Relaxed structures from a DFT study of an ordered monolayer of the silanetriol C12H28O3Si (O-H* + R-Si(OH)3 → O-Si(OH)2R* + H2O, R = dodecyl) on 4H-SiC(0001), with one OH on each top Si atom

They can include metastable forms, forms that only their symmetry keeps from distorting, and reference structures, such as a clean host or a free molecule. Many lattices were held, and may come from another functional. Learned potentials proposed many of the starting structures, and made any amorphous part.

A slab (52 C, 66 H, 11 O and 30 Si atoms), relaxed in rev-vdW-DF2 with the first 21 atoms held:
159
Lattice="-7.9889 -7.6873 0 2.663 -4.6124 0 0 0 48" pbc="T T F"
H -5.326 -9.224 1
H -2.663 -7.687 1
H -5.326 -6.15 1
H 0 -6.149 1
H -2.663 -4.612 1
H 0 -3.075 1
H 0 0 1
C -5.326 -9.225 2.098
C -2.663 -7.687 2.098
C -5.326 -6.15 2.098
C 0 -6.15 2.098
C -2.663 -4.612 2.098
C 0 -3.075 2.098
C 0 0 2.098
Si -4.438 -10.762 2.729
Si -4.438 -7.687 2.729
Si -1.775 -6.15 2.729
Si -4.438 -4.612 2.729
Si 0.888 -4.612 2.729
Si -1.775 -3.075 2.729
Si 0.888 -1.538 2.729
C -4.438 -10.765 4.623
C -4.438 -7.689 4.622
C -1.774 -6.149 4.626
C -4.436 -4.612 4.622
C 0.884 -4.611 4.627
C -1.776 -3.073 4.63
C 0.886 -1.538 4.625
Si -5.326 -9.229 5.254
Si -2.662 -7.687 5.251
Si -5.324 -6.149 5.253
Si 0 -6.148 5.269
Si -2.661 -4.613 5.264
Si 2.658 -4.614 5.258
Si -0.002 -3.073 5.267
C -5.326 -9.229 7.14
C -2.661 -7.688 7.136
C -5.323 -6.147 7.141
C 2.655 -4.615 7.147
C -0.002 -6.147 7.169
C -2.662 -4.616 7.16
C -0.002 -3.072 7.163
Si -3.55 -9.217 7.774
Si -6.218 -7.689 7.761
Si -0.895 -7.692 7.791
Si -3.547 -6.162 7.789
Si -0.889 -4.604 7.81
Si 1.776 -3.077 7.799
Si -0.886 -1.536 7.814
C -6.216 -7.686 9.635
C -6.207 -10.761 9.701
C -3.547 -9.213 9.67
C -0.898 -7.7 9.686
C -3.548 -6.175 9.697
C -0.887 -4.601 9.723
C -0.884 -1.534 9.734
Si -5.343 -6.152 10.23
Si -5.319 -9.205 10.274
Si -7.961 -7.678 10.327
Si -0.007 -6.162 10.291
Si -2.671 -4.627 10.299
Si -2.656 -7.705 10.364
Si 0.023 -3.068 10.368
O -5.184 -9.102 11.925
O -7.678 -7.663 11.949
O -5.313 -6.062 11.89
O -2.506 -7.697 12.034
O -0.077 -6.252 11.954
O -2.721 -4.721 11.973
O 0.136 -3.074 12
H -0.895 -6.72 12.247
H -5.975 -8.687 12.342
H -3.551 -5.154 12.285
H -3.398 -10.237 12.377
H -0.259 -0.402 12.664
H -4.676 -6.803 13.155
H 0.887 -5.973 13.286
H -1.754 -4.365 13.323
Si -0.162 -2.855 13.627
Si -2.802 -7.823 13.702
O -0.909 -1.363 13.777
O -4.117 -6.88 13.979
H -5.788 -10.889 14.09
O -3.18 -9.375 14.11
O -1.165 -4.073 14.067
H -0.977 -6.293 14.347
H -6.342 -8.329 14.425
H -5.126 -5.361 14.429
C 1.361 -2.798 14.683
C -1.419 -7.206 14.775
H -3.265 -3.331 14.86
C -6.247 -9.093 15.221
H -5.176 -9.1 15.477
H 1.217 -3.509 15.519
H -6.701 -6.513 15.995
H -2.929 -6.297 16.066
C -1.963 -6.824 16.175
H -0.697 -5.095 16.236
H -0.127 -0.884 16.217
C -7.031 -8.598 16.436
H -2.177 -7.733 16.768
C -6.542 -7.206 16.843
C -1.013 -5.89 16.934
H -5.444 -7.244 16.996
H -0.095 -6.432 17.232
H -6.896 -9.306 17.278
H -4.118 -9.176 17.563
H -0.869 -3.269 17.762
H -5.628 -11.164 17.943
H -2.713 -4.953 17.882
C -4.532 -11.231 18.091
C -1.672 -5.231 18.15
C -3.975 -9.848 18.432
H -2.878 -9.925 18.577
C -0.95 -3.968 18.618
H 0.09 -4.212 18.909
H -7.044 -7.3 18.95
H -1.759 -5.952 18.986
H -4.14 -7.167 19.127
H -1.007 -1.263 19.276
H -5.695 -9.117 19.522
H -2.716 -3.088 19.499
C -4.6 -9.21 19.671
C -1.656 -3.263 19.775
C -4.015 -7.838 19.999
H -2.921 -7.935 20.15
C -1.012 -1.932 20.158
H 0.052 -2.098 20.417
H -4.468 -9.884 20.539
H -4.15 -5.145 20.711
H -1.682 -3.93 20.658
H 1.583 -3.839 20.818
H -5.73 -7.08 21.076
H -0.113 -5.68 21.067
C -4.639 -7.188 21.233
C 0.952 -5.844 21.324
C -4.041 -5.826 21.577
H -2.951 -5.934 21.741
C 1.595 -4.51 21.698
H 0.001 -0.062 21.937
H -4.524 -7.865 22.103
H -1.713 -1.9 22.206
H -6.433 -9.503 22.348
H -1.461 -7.741 22.328
H -3.097 -9.669 22.632
H -0.148 -3.638 22.641
C -4.676 -5.183 22.81
C 0.921 -3.809 22.877
C -6.407 -10.164 23.233
C -1.389 -8.448 23.17
H -5.336 -10.34 23.449
H -2.981 -3.949 23.413
H -4.587 -5.879 23.667
H 0.934 -4.475 23.761
H -1.884 -7.986 24.039
H -0.145 -1.597 24.233
C 0.927 -1.771 24.419
H -6.594 -8.481 24.619
H 1.011 -2.379 25.336

A slab (52 C, 66 H, 11 O and 30 Si atoms), relaxed in rev-vdW-DF2 with the first 21 atoms held:
159
Lattice="-7.9889 -7.6873 0 2.663 -4.6124 0 0 0 48" pbc="T T F"
H -5.326 -9.224 1
H -2.663 -7.687 1
H -5.326 -6.15 1
H 0 -6.149 1
H -2.663 -4.612 1
H 0 -3.075 1
H 0 0 1
C -5.326 -9.225 2.098
C -2.663 -7.687 2.098
C -5.326 -6.15 2.098
C 0 -6.15 2.098
C -2.663 -4.612 2.098
C 0 -3.075 2.098
C 0 0 2.098
Si -4.438 -10.762 2.729
Si -4.438 -7.687 2.729
Si -1.775 -6.15 2.729
Si -4.438 -4.612 2.729
Si 0.888 -4.612 2.729
Si -1.775 -3.075 2.729
Si 0.888 -1.538 2.729
C -4.438 -10.763 4.625
C -4.437 -7.688 4.622
C -1.773 -6.147 4.626
C -4.439 -4.612 4.624
C 0.887 -4.612 4.628
C -1.777 -3.075 4.626
C 0.886 -1.54 4.623
Si -5.328 -9.224 5.254
Si -2.661 -7.684 5.257
Si -5.324 -6.152 5.257
Si 0.002 -6.15 5.265
Si -2.665 -4.612 5.261
Si -0.004 -3.075 5.262
Si 0.001 -0.003 5.258
C -5.332 -9.223 7.141
C -2.66 -7.681 7.145
C -5.324 -6.152 7.147
C 0.003 -0.004 7.149
C 0.004 -6.15 7.163
C -2.668 -4.612 7.152
C -0.006 -3.077 7.157
Si -3.551 -9.221 7.765
Si -6.214 -7.684 7.794
Si -0.889 -7.688 7.802
Si -3.55 -6.149 7.799
Si -0.899 -4.618 7.794
Si 1.777 -3.081 7.776
Si -0.881 -1.533 7.805
C -3.559 -9.215 9.637
C -6.215 -7.679 9.712
C -0.895 -7.685 9.708
C -3.556 -6.144 9.706
C -0.908 -4.624 9.692
C 1.775 -3.084 9.662
C -0.873 -1.53 9.73
Si -5.327 -9.227 10.256
Si -2.685 -7.693 10.312
Si -0.002 -6.15 10.308
Si -5.34 -6.123 10.297
Si 0.002 -3.095 10.272
Si -5.32 -12.276 10.355
Si -2.684 -4.608 10.354
O -5.379 -9.307 11.923
O -2.725 -7.916 11.944
O -5.429 -6.01 11.948
O -0.015 -3.19 11.942
O -5.353 -12.097 12.008
O -0.01 -6.025 11.973
O -2.721 -4.583 11.993
H -5.367 -10.252 12.215
H -2.848 -9.661 12.204
H -0.122 -4.123 12.25
H 0.795 -6.244 12.522
H -2.994 -7.262 12.667
H -5.733 -8.385 13.237
H -0.343 -2.324 13.292
Si -7.833 -7.848 13.648
H -0.658 -5.477 13.594
Si -2.774 -4.818 13.635
H -4.408 -6.435 13.776
O -0.712 -1.569 13.831
O -3.434 -6.342 13.881
O -6.236 -7.956 13.981
O -1.202 -4.855 14.121
H -1.074 -7.25 14.158
H 1.268 -2.986 14.468
C -3.619 -3.574 14.715
H -4.46 -9.618 14.809
C -5.886 -11.265 14.874
H -1.986 -8.518 14.941
C -4.864 -10.333 15.55
H 1.634 -4.23 15.64
H -1.78 -3.081 15.754
H -3.999 -10.918 15.912
C -2.829 -3.299 16.016
H -0.906 -5.893 16.111
H -4.421 -7.71 16.346
H -6.457 -9.142 16.396
H -2.803 -4.209 16.645
C -5.478 -9.551 16.711
C -0.716 -6.723 16.811
C -4.595 -8.402 17.193
H -1.696 -6.979 17.258
H -5.688 -10.247 17.548
H -3.598 -8.79 17.482
H -1.4 -1.531 17.453
H -0.199 -4.126 17.635
C 0.247 -6.225 17.892
H -4.341 -5.713 17.855
H -6.241 -7.336 18.108
C -5.202 -7.629 18.364
C -0.151 -4.862 18.461
C -4.409 -6.379 18.739
H -2.33 -2.353 18.71
H -1.18 -4.915 18.871
H -3.365 -6.661 18.983
H 1.832 -4.318 19.139
H -5.285 -8.295 19.246
H -1.552 -8.291 19.341
H 0.433 -2.233 19.262
C 0.799 -4.351 19.544
H -3.4 -9.964 19.684
C -5.008 -5.606 19.912
C 0.423 -2.972 20.087
C -4.24 -4.326 20.239
H 0.83 -5.077 20.378
H -0.624 -2.997 20.449
H -3.183 -4.579 20.458
H -5.611 -10.114 20.842
H -5.039 -6.259 20.806
H -1.367 -6.227 20.835
H -7.086 -8.07 21.012
H -3.217 -7.898 21.189
C 1.336 -2.495 21.216
C -2.162 -8.155 21.412
C -1.387 -6.877 21.732
C -7.07 -8.837 21.81
H -0.33 -7.133 21.944
H 1.355 -3.258 22.017
H -0.125 -1.224 22.176
H -2.192 -8.802 22.312
H -1.131 -4.15 22.373
H -5.124 -8.295 22.593
H -3.928 -10.866 22.719
H -3.011 -5.82 22.684
C -1.963 -6.093 22.91
C -6.17 -8.36 22.952
C -1.163 -4.832 23.238
C -6.593 -7.008 23.527
H -0.121 -5.082 23.499
H -6.166 -9.119 23.759
H -2.004 -6.752 23.798
H -4.979 -11.686 23.873
H -1.6 -4.279 24.085
H -4.653 -6.439 24.348
C -5.702 -6.532 24.674
H -3.361 -10.162 25.055
H -5.725 -7.244 25.516

A slab (28 C, 14 H, 7 O and 28 Si atoms), relaxed in rev-vdW-DF2 with the first 21 atoms held:
77
Lattice="-7.9889 -7.6873 0 2.663 -4.6124 0 0 0 48" pbc="T T F"
H -5.326 -9.224 1
H -2.663 -7.687 1
H -5.326 -6.15 1
H 0 -6.149 1
H -2.663 -4.612 1
H 0 -3.075 1
H 0 0 1
C -5.326 -9.225 2.098
C -2.663 -7.687 2.098
C -5.326 -6.15 2.098
C 0 -6.15 2.098
C -2.663 -4.612 2.098
C 0 -3.075 2.098
C 0 0 2.098
Si -4.438 -10.762 2.729
Si -4.438 -7.687 2.729
Si -1.775 -6.15 2.729
Si -4.438 -4.612 2.729
Si 0.888 -4.612 2.729
Si -1.775 -3.075 2.729
Si 0.888 -1.538 2.729
C -4.438 -10.762 4.624
C -4.438 -7.687 4.624
C -1.776 -6.15 4.624
C -4.438 -4.612 4.624
C 0.888 -4.613 4.624
C -1.775 -3.075 4.624
C 0.888 -1.537 4.624
Si -5.326 -9.225 5.26
Si -2.663 -7.687 5.259
Si -5.326 -6.15 5.259
Si 0 -6.15 5.259
Si -2.663 -4.612 5.259
Si 0 -3.075 5.259
Si 0 -0.001 5.259
C -2.663 -7.687 7.15
C 0 -6.15 7.15
C 0 -3.075 7.148
C 0 0 7.15
C -5.326 -9.224 7.15
C -5.326 -6.15 7.15
C -2.663 -4.612 7.15
Si -3.55 -9.224 7.79
Si -6.214 -7.687 7.793
Si -0.888 -7.687 7.791
Si -3.551 -6.15 7.791
Si -0.888 -4.612 7.79
Si 1.775 -3.075 7.789
Si -0.888 -1.538 7.789
C -6.206 -10.763 9.688
C -3.543 -9.223 9.69
C -6.206 -7.687 9.695
C -0.881 -7.687 9.692
C -3.544 -6.149 9.691
C -0.881 -4.612 9.69
C -0.881 -1.538 9.688
Si -5.31 -9.228 10.306
Si -7.975 -7.687 10.307
Si -2.649 -7.686 10.306
Si -5.311 -6.148 10.307
Si 0.015 -6.149 10.304
Si -2.648 -4.612 10.305
Si 0.015 -3.074 10.302
O -5.184 -9.252 11.971
O -7.866 -7.692 11.97
O -2.527 -7.684 11.971
O -5.189 -6.14 11.971
O 0.136 -6.142 11.969
O -2.522 -4.613 11.97
O 0.14 -3.064 11.968
H -6.05 -9.331 12.425
H -3.392 -7.667 12.432
H -6.058 -6.092 12.423
H -0.734 -6.111 12.422
H -3.39 -4.618 12.426
H 1.914 -4.65 12.417
H -0.727 -3.04 12.426
